Relaxed structures: Pm-3m NbIr3(111) on Cmc21 Zn2PN3(100)

2 cells of NbIr3(111) on 2 of Zn2PN3(100), with [10-1] along [010]; the film is strained by +3.3% and −1.1% in the plane and −0.3% along its normal. The learned potential PET-MAD placed the film on the substrate, for up to three pairs of terminations. DFT then relaxed up to 6 Å on each side of the interface, with the rest of the substrate held and the rest of the film rigid, and the same atoms of each slab alone.

The interface (36 Ir, 48 N, 12 Nb, 16 P and 32 Zn atoms), relaxed in r2SCAN+rVV10:
144
Lattice="0 5.4378 0 -9.8398 0 0 0 0 43.2" pbc="T T F"
N -7.852 1.644 6.586
N -2.932 1.644 6.586
N -5.393 3.795 6.587
N -0.473 3.795 6.587
Zn -9.748 1.952 6.673
Zn -4.828 1.952 6.673
Zn -7.286 3.486 6.675
Zn -2.366 3.486 6.675
P -7.446 0.882 7.937
P -2.526 0.882 7.937
P -4.986 4.558 7.937
P -0.066 4.558 7.937
N -5.73 0.652 7.956
N -0.81 0.652 7.956
N -8.19 4.788 7.957
N -3.27 4.788 7.957
N -7.843 1.648 9.315
N -2.923 1.648 9.315
N -5.383 3.79 9.314
N -0.463 3.79 9.314
Zn -9.835 1.855 9.538
Zn -4.915 1.855 9.538
Zn -7.375 3.583 9.538
Zn -2.455 3.583 9.538
Zn -7.383 0.866 11.087
Zn -2.463 0.866 11.087
Zn -4.925 4.571 11.088
Zn -0.005 4.571 11.088
N -5.39 1.066 11.292
N -0.47 1.066 11.292
N -7.85 4.371 11.292
N -2.93 4.371 11.292
P -4.982 1.851 12.636
P -0.062 1.851 12.636
N -8.201 2.075 12.636
N -3.281 2.075 12.636
N -5.741 3.363 12.636
N -0.821 3.363 12.636
P -7.442 3.587 12.636
P -2.522 3.587 12.636
N -5.39 1.066 13.979
N -0.47 1.066 13.979
N -7.85 4.371 13.979
N -2.93 4.371 13.979
Zn -7.38 0.866 14.169
Zn -2.46 0.866 14.169
Zn -4.92 4.572 14.169
Zn -0.001 4.572 14.169
Zn -4.92 1.853 15.756
Zn -0.001 1.853 15.756
Zn -7.38 3.584 15.756
Zn -2.46 3.584 15.756
N -7.85 1.653 15.946
N -2.93 1.653 15.946
N -5.39 3.785 15.946
N -0.47 3.785 15.946
N -5.741 0.644 17.29
N -0.821 0.644 17.29
P -7.442 0.868 17.29
P -2.522 0.868 17.29
P -4.982 4.57 17.29
P -0.062 4.57 17.29
N -8.201 4.794 17.29
N -3.281 4.794 17.29
N -7.855 1.656 18.635
N -2.94 1.657 18.633
N -5.398 3.789 18.638
N -0.476 3.775 18.631
Zn -0.005 1.847 18.825
Zn -4.928 1.861 18.827
Zn -7.388 3.584 18.824
Zn -2.465 3.583 18.818
Zn -7.4 0.875 20.416
Zn -2.483 0.872 20.405
Zn -4.938 4.606 20.392
Zn -0.015 4.555 20.402
N -0.491 1.041 20.586
N -5.414 1.102 20.611
N -7.865 4.381 20.587
N -2.947 4.38 20.578
P -0.089 1.806 21.945
N -8.241 2.098 21.928
N -3.317 2.11 21.941
N -0.863 3.317 21.931
P -2.551 3.617 21.947
P -5.017 1.887 21.969
N -5.767 3.408 21.962
P -7.482 3.623 21.962
N -7.908 4.468 23.243
N -2.975 4.501 23.215
N -0.485 0.952 23.262
N -5.484 1.092 23.272
Zn -4.923 4.663 23.33
Zn -2.505 0.982 23.419
Zn -0.05 4.413 23.418
Zn -7.475 0.958 23.465
Nb -0.521 0.802 25.426
Ir -5.418 0.688 25.492
Ir -7.938 4.652 25.486
Ir -2.983 4.7 25.46
Ir -7.957 2.013 25.669
Ir -3.008 2.055 25.653
Nb -5.502 3.312 25.678
Ir -0.592 3.384 25.65
Nb -7.088 0.646 27.666
Ir -2.152 0.625 27.726
Nb -2.172 3.393 27.742
Ir -4.636 4.74 27.708
Ir -9.579 2.017 27.799
Ir -4.654 2.023 27.774
Ir -7.07 3.403 27.789
Ir -9.519 4.765 27.751
Ir -8.718 0.666 29.994
Nb -3.778 0.662 30.034
Ir -6.251 2.024 29.999
Ir -1.332 2.02 29.995
Nb -8.713 3.391 30.033
Ir -3.796 3.385 29.994
Ir -6.241 4.744 29.999
Ir -1.324 4.741 29.988
Ir -5.407 0.665 32.221
Nb -0.487 0.664 32.221
Ir -7.867 2.026 32.222
Ir -2.946 2.024 32.221
Nb -5.407 3.383 32.221
Ir -0.487 3.384 32.221
Ir -7.866 4.743 32.221
Ir -2.947 4.745 32.222
Nb -7.012 0.666 34.513
Ir -2.116 0.664 34.468
Ir -9.481 2.021 34.469
Ir -4.562 2.022 34.47
Ir -7.036 3.383 34.468
Nb -2.092 3.385 34.513
Ir -9.482 4.741 34.47
Ir -4.561 4.74 34.469
Ir -8.574 0.661 36.636
Nb -3.734 0.661 36.639
Ir -6.189 1.995 36.627
Ir -1.276 2.048 36.627
Nb -8.653 3.38 36.639
Ir -3.654 3.38 36.636
Ir -1.27 4.714 36.627
Ir -6.196 4.767 36.627

The strained slab of Pm-3m NbIr3(111) alone (36 Ir and 12 Nb atoms), relaxed in r2SCAN+rVV10:
48
Lattice="0 5.4378 0 -9.8398 0 0 0 0 25.6" pbc="T T F"
Ir -5.606 0.679 7.279
Nb -0.594 0.68 7.276
Ir -7.973 2.012 7.289
Ir -3.052 2.061 7.288
Nb -5.514 3.398 7.276
Ir -0.686 3.397 7.279
Ir -3.053 4.731 7.289
Ir -7.972 4.78 7.288
Nb -7.171 0.678 9.39
Ir -2.203 0.678 9.443
Ir -9.627 2.034 9.443
Ir -4.707 2.04 9.443
Ir -7.123 3.397 9.443
Nb -2.251 3.397 9.39
Ir -9.627 4.759 9.443
Ir -4.707 4.753 9.443
Ir -8.787 0.678 11.682
Nb -3.84 0.679 11.709
Ir -6.306 2.037 11.681
Ir -1.386 2.038 11.681
Nb -8.76 3.398 11.709
Ir -3.867 3.398 11.682
Ir -6.306 4.757 11.681
Ir -1.386 4.756 11.681
Ir -5.469 0.679 13.908
Nb -0.549 0.678 13.908
Ir -7.929 2.04 13.909
Ir -3.008 2.038 13.908
Nb -5.469 3.397 13.908
Ir -0.549 3.398 13.908
Ir -7.928 4.757 13.908
Ir -3.009 4.758 13.909
Nb -7.075 0.68 16.2
Ir -2.179 0.678 16.155
Ir -9.543 2.035 16.156
Ir -4.624 2.036 16.157
Ir -7.099 3.397 16.155
Nb -2.155 3.399 16.2
Ir -9.544 4.755 16.157
Ir -4.623 4.754 16.156
Ir -8.636 0.675 18.322
Nb -3.796 0.675 18.325
Ir -6.252 2.009 18.314
Ir -1.339 2.062 18.314
Nb -8.716 3.394 18.325
Ir -3.716 3.394 18.322
Ir -1.332 4.728 18.314
Ir -6.259 4.781 18.314
